Relaxed structures: P42/mnm RuO2(100) on Fm-3m PbPo(100)

3 cells of RuO2(100) on 2 of PbPo(100), with [010] along [011]; the film is strained by +5.0% and +0.5% in the plane and −4.7% along its normal. The learned potential PET-MAD placed the film on the substrate, for up to three pairs of terminations. DFT then relaxed up to 6 Å on each side of the interface, with the rest of the substrate held and the rest of the film rigid, and the same atoms of each slab alone.

The interface (36 O, 14 Pb, 14 Po and 18 Ru atoms), relaxed in r2SCAN+rVV10:
82
Lattice="4.6911 0 0 0 9.3822 0 0 0 48" pbc="T T F"
Po 2.334 2.355 6.708
Po 2.334 7.046 6.708
Pb 4.669 0.018 6.916
Pb 4.669 4.709 6.916
Pb 2.337 2.351 9.898
Pb 2.337 7.042 9.898
Po 4.678 0.005 10.003
Po 4.678 4.696 10.003
Pb 0 0 13.371
Po 2.346 2.346 13.371
Pb 0 4.691 13.371
Po 2.346 7.037 13.371
Po 0 0 16.688
Pb 2.346 2.346 16.688
Po 0 4.691 16.688
Pb 2.346 7.037 16.688
Pb 0 0 20.005
Po 2.346 2.346 20.005
Pb 0 4.691 20.005
Po 2.346 7.037 20.005
Po 4.661 9.381 23.14
Pb 2.199 2.343 23.325
Po 4.659 4.688 23.291
Pb 2.198 7.034 23.322
Pb 4.505 9.381 26.383
Pb 4.369 4.69 26.741
Po 2.306 2.15 26.864
Po 2.306 7.227 26.864
O 0.193 9.378 28.614
O 0.178 3.282 28.662
O 0.177 6.091 28.662
Ru 0.989 1.596 29.448
Ru 0.99 7.777 29.447
Ru 0.883 4.686 29.763
O 1.935 9.378 30.217
O 1.936 3.101 30.35
O 1.936 6.272 30.35
O 4.235 1.568 30.762
O 4.236 7.805 30.761
O 4.188 4.687 30.923
Ru 3.347 9.378 31.581
Ru 3.347 3.095 31.686
Ru 3.347 6.278 31.686
O 2.462 1.526 32.509
O 2.462 7.847 32.509
O 2.47 4.687 32.56
O 0.129 3.107 32.936
O 0.129 6.266 32.936
O 0.122 9.378 32.895
Ru 0.99 1.553 33.79
Ru 0.989 4.687 33.803
Ru 0.99 7.821 33.79
O 1.845 3.122 34.673
O 1.845 6.25 34.673
O 1.845 9.377 34.673
O 4.188 1.563 35.027
O 4.188 4.69 35.027
O 4.188 7.817 35.027
Ru 3.343 3.115 35.918
Ru 3.343 6.243 35.918
Ru 3.343 9.37 35.918
O 2.493 1.552 36.802
O 2.493 4.679 36.802
O 2.493 7.807 36.802
O 0.148 3.119 37.171
O 0.148 6.247 37.171
O 0.148 9.374 37.171
Ru 1.002 1.555 38.053
Ru 1.002 4.683 38.053
Ru 1.002 7.81 38.053
O 1.843 3.119 38.957
O 1.843 6.246 38.957
O 1.843 9.373 38.957
O 4.241 1.552 39.344
O 4.241 4.68 39.344
O 4.241 7.807 39.344
Ru 3.262 3.113 40.195
Ru 3.262 6.24 40.195
Ru 3.262 9.368 40.195
O 2.736 1.549 41.142
O 2.736 4.677 41.142
O 2.736 7.804 41.142

The strained slab of P42/mnm RuO2(100) alone (36 O and 18 Ru atoms), relaxed in r2SCAN+rVV10:
54
Lattice="4.6911 0 0 0 9.3822 0 0 0 25.6" pbc="T T F"
O 4.4 0.125 6.516
O 4.4 3.252 6.516
O 4.4 6.38 6.516
Ru 0.218 1.689 7.473
Ru 0.218 4.816 7.473
Ru 0.218 7.943 7.473
O 1.217 0.125 8.309
O 1.217 3.252 8.309
O 1.217 6.38 8.309
O 3.492 1.689 8.715
O 3.492 4.816 8.715
O 3.492 7.944 8.715
Ru 2.645 0.125 9.608
Ru 2.645 3.253 9.608
Ru 2.645 6.38 9.608
O 1.777 1.689 10.487
O 1.777 4.816 10.487
O 1.777 7.944 10.487
O 4.121 0.126 10.858
O 4.121 3.253 10.858
O 4.121 6.381 10.858
Ru 0.287 1.69 11.744
Ru 0.287 4.817 11.744
Ru 0.287 7.945 11.744
O 1.144 0.126 12.621
O 1.144 3.253 12.621
O 1.144 6.38 12.621
O 3.487 1.693 12.974
O 3.487 4.821 12.974
O 3.487 7.948 12.974
Ru 2.642 0.118 13.865
Ru 2.642 3.246 13.865
Ru 2.642 6.373 13.865
O 1.792 1.683 14.749
O 1.792 4.81 14.749
O 1.792 7.938 14.749
O 4.138 0.123 15.118
O 4.138 3.25 15.118
O 4.138 6.377 15.118
Ru 0.3 1.686 16
Ru 0.3 4.813 16
Ru 0.3 7.941 16
O 1.141 0.122 16.905
O 1.141 3.249 16.905
O 1.141 6.377 16.905
O 3.54 1.683 17.292
O 3.54 4.811 17.292
O 3.54 7.938 17.292
Ru 2.561 0.116 18.143
Ru 2.561 3.244 18.143
Ru 2.561 6.371 18.143
O 2.035 1.68 19.09
O 2.035 4.808 19.09
O 2.035 7.935 19.09
